Relaxed structures: P42/mnm MgF2(100) on R-3c Ba3W2O9(11-23)

9 cells of MgF2(100) on 1 of Ba3W2O9(11-23), with [01-2] along [01-1-1]; the film is strained by −0.7% and −3.6% in the plane and +2.6% along its normal. The learned potential PET-MAD placed the film on the substrate, for up to three pairs of terminations. DFT then relaxed up to 6 Å on each side of the interface, with the rest of the substrate held and the rest of the film rigid, and the same atoms of each slab alone.

The interface (36 Ba, 144 F, 72 Mg, 108 O and 24 W atoms), relaxed in r2SCAN+rVV10:
384
Lattice="7.4355 0 0 -0.5753 16.0933 0 0 0 56" pbc="T T F"
O 3.877 14.626 7.564
O 1.088 14.012 8.434
W 2.544 15.011 8.665
O 2.795 0.661 8.78
O 3.672 3.433 8.844
O 4.86 6.156 9.039
Ba 5.936 13.717 9.103
O -0.318 11.528 9.264
O 4.727 10.418 9.661
W 4.267 4.713 9.917
O 7.195 0.211 10.045
Ba 1.237 2.838 9.974
O 0.395 9.067 9.989
O 2.369 5.433 10.148
Ba 3.358 8.235 10.227
O 3.258 14.51 10.237
O 5.875 3.955 10.432
W 6.401 10.197 10.383
Ba 1.838 12.053 10.595
Ba 4.689 1.318 10.732
Ba 7 6.663 10.768
O 5.688 8.723 11.443
O 3.372 3.56 11.567
O 0.39 14.213 11.57
O 2.017 0.727 11.681
O 4.351 5.903 11.694
W -0.159 15.944 11.695
O 6.909 11.175 11.838
O 0.88 4.427 12.204
W 2.47 5.317 12.213
O 1.944 7.062 12.283
O 2.905 9.931 12.309
O 5.44 15.367 12.35
O 6.988 1.618 12.38
O 4.106 12.485 12.387
Ba 5.589 3.981 13.336
O 4.508 1.24 13.431
O 6.708 6.639 13.519
Ba 0.4 9.363 13.498
W 3.611 11.142 13.475
Ba 2.697 14.683 13.499
O 1.713 11.994 13.585
Ba 6.447 13.122 13.831
O 0.011 15.846 13.796
O 3.057 5.018 13.903
W 6.114 0.565 13.952
Ba 1.824 2.372 13.98
Ba 4.181 7.733 14.024
O 5.177 10.406 14.003
O 6.742 1.835 15.078
O 2.722 10.131 15.067
O 3.723 12.479 15.067
O 5.044 15.319 15.069
O 0.4 4.629 15.177
W -0.087 6.376 15.192
O 1.504 7.246 15.168
O 0.222 11.036 15.675
W 1.813 11.905 15.652
O 1.326 13.652 15.666
O 2.994 0.354 15.765
O 4.117 2.962 15.774
O 5.439 5.803 15.776
O 6.44 8.151 15.776
O 3.939 7.838 16.821
Ba 4.986 10.553 16.819
W 3.63 1.622 16.895
Ba 2.722 5.148 16.852
O 6.137 13.223 16.92
Ba -0.118 15.929 16.852
O 1.721 2.436 16.982
O 0.005 6.337 17.267
O 2.449 11.643 17.33
O 5.222 0.935 17.429
Ba 6.439 3.625 17.398
W 5.531 7.151 17.355
Ba 1.269 8.937 17.398
Ba 3.6 14.313 17.431
O 2.722 0.622 18.473
O 3.723 2.97 18.473
O 5.044 5.811 18.475
O 6.167 8.419 18.484
O -0.176 11.214 18.583
W 6.773 12.961 18.598
O 0.929 13.831 18.574
O 0.222 1.527 19.081
W 1.813 2.397 19.058
O 1.326 4.144 19.072
O 2.419 6.938 19.171
O 3.542 9.547 19.18
O 4.863 12.387 19.182
O 5.864 14.736 19.182
Ba 4.986 1.044 20.225
O 3.364 14.422 20.227
O 6.137 3.715 20.326
Ba -0.118 6.42 20.258
W 3.055 8.206 20.301
Ba 2.147 11.733 20.258
O 1.145 9.021 20.388
O 2.449 2.134 20.736
O 6.865 12.921 20.673
Ba 3.6 4.805 20.837
O 4.647 7.519 20.835
Ba 5.864 10.209 20.804
W 4.956 13.736 20.761
Ba 0.693 15.522 20.804
O 2.147 7.206 21.879
O 3.148 9.555 21.879
O 4.469 12.395 21.881
O 5.592 15.004 21.89
O 7.26 1.705 21.989
W 6.773 3.452 22.004
O 0.929 4.322 21.98
O 7.082 8.111 22.488
W 1.238 8.981 22.464
O 0.751 10.728 22.478
O 3.542 0.038 22.587
O 4.863 2.879 22.588
O 5.864 5.227 22.588
O 1.844 13.523 22.577
Ba 4.418 7.622 23.584
Ba 2.142 2.191 23.721
O 3.386 4.917 23.677
O 5.502 10.406 23.707
Ba 6.75 13.022 23.657
W 2.498 14.786 23.699
O 0.608 15.624 23.849
O 6.872 3.388 24.074
O 1.852 8.696 24.141
Ba 5.923 0.685 24.245
W 4.97 4.196 24.187
Ba 0.734 5.972 24.213
O 4.096 14.103 24.215
Ba 2.947 11.383 24.287
O 4.483 2.888 25.334
O 5.644 5.48 25.274
O 6.591 8.352 25.308
O 1.619 13.734 25.27
O 2.622 16.08 25.325
W 6.059 10.095 25.394
O 0.251 10.917 25.462
O 4.169 9.475 25.885
O 6.587 14.636 25.898
O 1.833 4.008 25.993
W 0.754 15.481 25.954
O 0.854 1.136 26.101
O 5.229 11.816 26.123
O 2.844 6.704 26.341
Ba 1.378 8.684 26.983
Ba 3.9 14.024 26.967
O 5.639 0.708 27.077
O 2.739 11.489 27.079
W 2.237 5.176 27.284
O 0.544 6.095 27.339
Ba 5.207 7.185 27.315
Ba 6.601 3.72 27.378
O 6.074 9.879 27.468
O 1.384 15.124 27.611
O 4.002 4.811 27.745
W 4.239 10.6 27.683
Ba 0.122 12.421 27.7
Ba 3.016 1.926 27.77
O 3.436 9.259 28.523
O 6.105 14.598 28.642
W 6.237 0.297 28.703
O 1.676 4.092 28.725
O 4.76 11.705 29.01
O 7.082 1.83 29.17
O 4.677 0.29 29.503
F 0.007 9.466 29.73
F 2.305 6.509 29.812
F 5.063 7.636 29.814
F 1.813 11.747 29.89
F 4.606 2.88 30.011
F 6.849 4.73 29.974
F 2.249 1.082 30.131
F 3.977 13.88 30.201
Mg 1.347 4.868 30.566
F 6.597 15.855 30.601
Mg 3.621 12.092 30.723
Mg 6.399 3.052 30.849
Mg 5.81 14.03 30.816
Mg 3.86 6.607 30.947
Mg 1.286 10.217 30.941
Mg 6.37 8.38 30.986
Mg 3.973 1.333 31.052
Mg 1 15.703 31.137
F 0.368 13.884 31.538
F 3.084 10.347 31.632
F 5.436 12.232 31.645
F 0.767 3.228 31.676
F 3.162 4.953 31.669
F 5.742 1.491 31.901
F 0.632 8.608 31.898
F 2.771 15.734 31.899
F 5.584 6.84 31.96
F 0.684 5.935 32.267
F 3.099 7.724 32.343
F 5.508 9.547 32.271
F 0.454 11.261 32.341
F 5.684 4.116 32.399
F 2.87 12.98 32.408
F 3.232 2.345 32.492
F 5.306 14.815 32.529
F 0.902 0.541 32.651
Mg 3.754 9.361 33.24
Mg 6.118 11.193 33.213
Mg 1.099 12.92 33.21
Mg 6.499 0.424 33.347
Mg 1.463 2.284 33.308
Mg 3.918 4.008 33.259
Mg 6.395 5.72 33.283
Mg 1.359 7.509 33.295
Mg 3.527 14.654 33.31
F 4.384 11.007 34.12
F 6.788 12.808 34.115
F 1.728 14.549 34.135
F 4.735 0.237 34.203
F 7.153 2.1 34.18
F 2.151 3.911 34.151
F 4.586 5.63 34.168
F 7.042 7.381 34.196
F 2.009 9.205 34.155
F 4.501 8.315 34.729
F 6.89 10.104 34.718
F 1.861 11.885 34.744
F 2.236 1.209 34.816
F 4.662 2.963 34.772
F 7.104 4.732 34.775
F 2.087 6.519 34.77
F 4.277 13.662 34.794
F 6.679 15.481 34.822
Mg 4.014 1.309 35.656
Mg 6.429 3.097 35.656
Mg 1.408 4.885 35.656
Mg 3.822 6.674 35.656
Mg 6.237 8.462 35.656
Mg 1.216 10.25 35.656
Mg 3.631 12.038 35.656
Mg 6.045 13.826 35.656
Mg 1.024 15.614 35.656
F 5.761 1.473 36.554
F 0.74 3.261 36.554
F 3.154 5.049 36.554
F 5.569 6.838 36.554
F 0.548 8.626 36.554
F 2.963 10.414 36.554
F 5.377 12.202 36.554
F 0.356 13.99 36.554
F 2.771 15.778 36.554
F 0.834 0.577 37.111
F 3.249 2.366 37.111
F 5.663 4.154 37.111
F 0.642 5.942 37.111
F 3.057 7.73 37.111
F 5.471 9.518 37.111
F 0.451 11.306 37.111
F 2.865 13.094 37.111
F 5.28 14.883 37.111
Mg 6.523 0.414 38.01
Mg 1.502 2.202 38.01
Mg 3.917 3.991 38.01
Mg 6.332 5.779 38.01
Mg 1.311 7.567 38.01
Mg 3.725 9.355 38.01
Mg 6.14 11.143 38.01
Mg 1.119 12.931 38.01
Mg 3.533 14.719 38.01
F 4.777 0.25 38.908
F 7.192 2.038 38.908
F 2.171 3.826 38.908
F 4.586 5.615 38.908
F 7 7.403 38.908
F 1.979 9.191 38.908
F 4.394 10.979 38.908
F 6.809 12.767 38.908
F 1.788 14.555 38.908
F 2.268 1.145 39.465
F 4.683 2.933 39.465
F 7.097 4.721 39.465
F 2.077 6.509 39.465
F 4.491 8.297 39.465
F 6.906 10.086 39.465
F 1.885 11.874 39.465
F 4.299 13.662 39.465
F 6.714 15.45 39.465
Mg 4.014 1.309 40.363
Mg 6.429 3.097 40.363
Mg 1.408 4.885 40.363
Mg 3.822 6.674 40.363
Mg 6.237 8.462 40.363
Mg 1.216 10.25 40.363
Mg 3.631 12.038 40.363
Mg 6.045 13.826 40.363
Mg 1.024 15.614 40.363
F 5.761 1.473 41.262
F 0.74 3.261 41.262
F 3.154 5.049 41.262
F 5.569 6.838 41.262
F 0.548 8.626 41.262
F 2.963 10.414 41.262
F 5.377 12.202 41.262
F 0.356 13.99 41.262
F 2.771 15.778 41.262
F 0.834 0.577 41.819
F 3.249 2.366 41.819
F 5.663 4.154 41.819
F 0.642 5.942 41.819
F 3.057 7.73 41.819
F 5.471 9.518 41.819
F 0.451 11.306 41.819
F 2.865 13.094 41.819
F 5.28 14.883 41.819
Mg 6.523 0.414 42.718
Mg 1.502 2.202 42.718
Mg 3.917 3.991 42.718
Mg 6.332 5.779 42.718
Mg 1.311 7.567 42.718
Mg 3.725 9.355 42.718
Mg 6.14 11.143 42.718
Mg 1.119 12.931 42.718
Mg 3.533 14.719 42.718
F 4.761 0.276 43.595
F 7.175 2.064 43.595
F 2.154 3.852 43.595
F 4.569 5.64 43.595
F 6.983 7.428 43.595
F 1.963 9.216 43.595
F 4.377 11.005 43.595
F 6.792 12.793 43.595
F 1.771 14.581 43.595
F 2.246 1.176 44.222
F 4.66 2.964 44.222
F 7.075 4.752 44.222
F 2.054 6.54 44.222
F 4.468 8.328 44.222
F 6.883 10.116 44.222
F 1.862 11.904 44.222
F 4.277 13.693 44.222
F 6.691 15.481 44.222
Mg 4.017 1.305 45.086
Mg 6.431 3.093 45.086
Mg 1.41 4.881 45.086
Mg 3.825 6.67 45.086
Mg 6.24 8.458 45.086
Mg 1.219 10.246 45.086
Mg 3.633 12.034 45.086
Mg 6.048 13.822 45.086
Mg 1.027 15.61 45.086
F 5.803 1.413 45.934
F 0.782 3.201 45.934
F 3.197 4.99 45.934
F 5.611 6.778 45.934
F 0.59 8.566 45.934
F 3.005 10.354 45.934
F 5.419 12.142 45.934
F 0.398 13.93 45.934
F 2.813 15.718 45.934
F 0.907 0.475 46.656
F 3.321 2.263 46.656
F 5.736 4.051 46.656
F 0.715 5.84 46.656
F 3.129 7.628 46.656
F 5.544 9.416 46.656
F 0.523 11.204 46.656
F 2.938 12.992 46.656
F 5.352 14.78 46.656
Mg 6.493 0.455 47.475
Mg 1.472 2.243 47.475
Mg 3.886 4.031 47.475
Mg 6.301 5.819 47.475
Mg 1.28 7.607 47.475
Mg 3.694 9.395 47.475
Mg 6.109 11.183 47.475
Mg 1.088 12.972 47.475
Mg 3.503 14.76 47.475
F 4.901 0.081 48.439
F 7.316 1.869 48.439
F 2.295 3.658 48.439
F 4.709 5.446 48.439
F 7.124 7.234 48.439
F 2.103 9.022 48.439
F 4.517 10.81 48.439
F 6.932 12.598 48.439
F 1.911 14.386 48.439

The strained slab of P42/mnm MgF2(100) alone (144 F and 72 Mg atoms), relaxed in r2SCAN+rVV10:
216
Lattice="7.4355 0 0 -0.5753 16.0933 0 0 0 32" pbc="T T F"
F 2.381 0.989 6.766
F 4.796 2.777 6.765
F 7.21 4.565 6.765
F 2.189 6.353 6.765
F 4.604 8.142 6.765
F 7.018 9.93 6.766
F 1.997 11.718 6.765
F 4.412 13.506 6.765
F 6.827 15.294 6.766
Mg 3.983 1.35 7.709
Mg 6.397 3.138 7.709
Mg 1.376 4.926 7.709
Mg 3.791 6.714 7.709
Mg 6.205 8.502 7.709
Mg 1.184 10.29 7.709
Mg 3.599 12.079 7.709
Mg 6.014 13.867 7.709
Mg 0.993 15.655 7.709
F 5.832 1.372 8.53
F 0.811 3.16 8.53
F 3.226 4.948 8.53
F 5.64 6.737 8.53
F 0.619 8.525 8.53
F 3.034 10.313 8.53
F 5.448 12.101 8.53
F 0.427 13.889 8.53
F 2.842 15.677 8.53
F 0.878 0.518 9.253
F 3.293 2.306 9.253
F 5.707 4.094 9.253
F 0.687 5.882 9.253
F 3.101 7.67 9.253
F 5.516 9.459 9.253
F 0.495 11.247 9.253
F 2.909 13.035 9.253
F 5.324 14.823 9.253
Mg 6.528 0.409 10.092
Mg 1.507 2.198 10.092
Mg 3.922 3.986 10.092
Mg 6.336 5.774 10.092
Mg 1.315 7.562 10.092
Mg 3.73 9.35 10.092
Mg 6.144 11.138 10.092
Mg 1.123 12.927 10.092
Mg 3.538 14.715 10.092
F 4.759 0.279 10.964
F 7.173 2.067 10.964
F 2.152 3.855 10.964
F 4.567 5.643 10.964
F 6.982 7.431 10.964
F 1.961 9.219 10.964
F 4.375 11.007 10.964
F 6.79 12.795 10.964
F 1.769 14.584 10.964
F 2.249 1.171 11.592
F 4.664 2.959 11.592
F 7.078 4.747 11.592
F 2.057 6.535 11.592
F 4.472 8.323 11.592
F 6.886 10.111 11.592
F 1.865 11.9 11.592
F 4.28 13.688 11.592
F 6.695 15.476 11.592
Mg 4.013 1.309 12.469
Mg 6.427 3.097 12.469
Mg 1.406 4.885 12.469
Mg 3.821 6.673 12.469
Mg 6.235 8.461 12.469
Mg 1.214 10.249 12.469
Mg 3.629 12.038 12.469
Mg 6.044 13.826 12.469
Mg 1.023 15.614 12.469
F 5.759 1.473 13.368
F 0.738 3.261 13.368
F 3.153 5.049 13.368
F 5.567 6.837 13.368
F 0.546 8.625 13.368
F 2.961 10.414 13.368
F 5.375 12.202 13.368
F 0.355 13.99 13.368
F 2.769 15.778 13.368
F 0.832 0.577 13.925
F 3.247 2.365 13.925
F 5.661 4.153 13.925
F 0.641 5.941 13.925
F 3.055 7.73 13.925
F 5.47 9.518 13.925
F 0.449 11.306 13.925
F 2.863 13.094 13.925
F 5.278 14.882 13.925
Mg 6.521 0.414 14.823
Mg 1.501 2.202 14.823
Mg 3.915 3.99 14.823
Mg 6.33 5.778 14.823
Mg 1.309 7.566 14.823
Mg 3.723 9.355 14.823
Mg 6.138 11.143 14.823
Mg 1.117 12.931 14.823
Mg 3.532 14.719 14.823
F 4.776 0.25 15.722
F 7.19 2.038 15.722
F 2.169 3.826 15.722
F 4.584 5.614 15.722
F 6.999 7.402 15.722
F 1.978 9.19 15.722
F 4.392 10.979 15.722
F 6.807 12.767 15.722
F 1.786 14.555 15.722
F 2.266 1.145 16.278
F 4.681 2.933 16.278
F 7.096 4.721 16.278
F 2.075 6.509 16.278
F 4.489 8.297 16.278
F 6.904 10.085 16.278
F 1.883 11.873 16.278
F 4.298 13.662 16.278
F 6.712 15.45 16.278
Mg 4.013 1.309 17.177
Mg 6.427 3.097 17.177
Mg 1.406 4.885 17.177
Mg 3.821 6.673 17.177
Mg 6.235 8.461 17.177
Mg 1.214 10.249 17.177
Mg 3.629 12.038 17.177
Mg 6.044 13.826 17.177
Mg 1.023 15.614 17.177
F 5.759 1.473 18.076
F 0.738 3.261 18.076
F 3.153 5.049 18.076
F 5.567 6.837 18.076
F 0.546 8.625 18.076
F 2.961 10.414 18.076
F 5.375 12.202 18.076
F 0.355 13.99 18.076
F 2.769 15.778 18.076
F 0.832 0.577 18.633
F 3.247 2.365 18.633
F 5.661 4.153 18.633
F 0.641 5.941 18.633
F 3.055 7.73 18.633
F 5.47 9.518 18.633
F 0.449 11.306 18.633
F 2.863 13.094 18.633
F 5.278 14.882 18.633
Mg 6.521 0.414 19.531
Mg 1.501 2.202 19.531
Mg 3.915 3.99 19.531
Mg 6.33 5.778 19.531
Mg 1.309 7.566 19.531
Mg 3.723 9.355 19.531
Mg 6.138 11.143 19.531
Mg 1.117 12.931 19.531
Mg 3.532 14.719 19.531
F 4.759 0.275 20.409
F 7.173 2.064 20.409
F 2.152 3.852 20.409
F 4.567 5.64 20.409
F 6.982 7.428 20.409
F 1.961 9.216 20.409
F 4.375 11.004 20.409
F 6.79 12.792 20.409
F 1.769 14.581 20.409
F 2.244 1.175 21.035
F 4.658 2.963 21.035
F 7.073 4.752 21.035
F 2.052 6.54 21.035
F 4.467 8.328 21.035
F 6.881 10.116 21.035
F 1.86 11.904 21.035
F 4.275 13.692 21.035
F 6.689 15.48 21.035
Mg 4.015 1.305 21.899
Mg 6.43 3.093 21.899
Mg 1.409 4.881 21.899
Mg 3.823 6.669 21.899
Mg 6.238 8.457 21.899
Mg 1.217 10.245 21.899
Mg 3.631 12.034 21.899
Mg 6.046 13.822 21.899
Mg 1.025 15.61 21.899
F 5.801 1.413 22.747
F 0.78 3.201 22.747
F 3.195 4.989 22.747
F 5.609 6.777 22.747
F 0.588 8.566 22.747
F 3.003 10.354 22.747
F 5.418 12.142 22.747
F 0.397 13.93 22.747
F 2.811 15.718 22.747
F 0.905 0.475 23.469
F 3.319 2.263 23.469
F 5.734 4.051 23.469
F 0.713 5.839 23.469
F 3.128 7.627 23.469
F 5.542 9.415 23.469
F 0.521 11.204 23.469
F 2.936 12.992 23.469
F 5.351 14.78 23.469
Mg 6.491 0.454 24.288
Mg 1.47 2.242 24.288
Mg 3.885 4.03 24.288
Mg 6.299 5.819 24.288
Mg 1.278 7.607 24.288
Mg 3.693 9.395 24.288
Mg 6.107 11.183 24.288
Mg 1.086 12.971 24.288
Mg 3.501 14.759 24.288
F 4.899 0.081 25.252
F 7.314 1.869 25.252
F 2.293 3.657 25.252
F 4.707 5.445 25.252
F 7.122 7.234 25.252
F 2.101 9.022 25.252
F 4.516 10.81 25.252
F 6.93 12.598 25.252
F 1.909 14.386 25.252
